Relaxed structures from a DFT study of NiI2 (R-3m)

They can include metastable forms and reference structures, such as a clean host or a free molecule. Learned potentials proposed many of the starting structures, and made any amorphous part.

A crystal (NiI2, net moment 4 μB), relaxed in rev-vdW-DF2:
{"group": "R-3m", "cell": {"a": 3.933, "c": 19.794}, "sites": [["I", "6c", 0, 0, 0.2568], ["Ni", "3a", 0, 0, 0]]}

A crystal (NiI2), relaxed in rev-vdW-DF2:
{"group": "R-3m", "cell": {"a": 3.933, "c": 19.23}, "sites": [["I", "6c", 0, 0, 0.2548], ["Ni", "3a", 0, 0, 0]]}
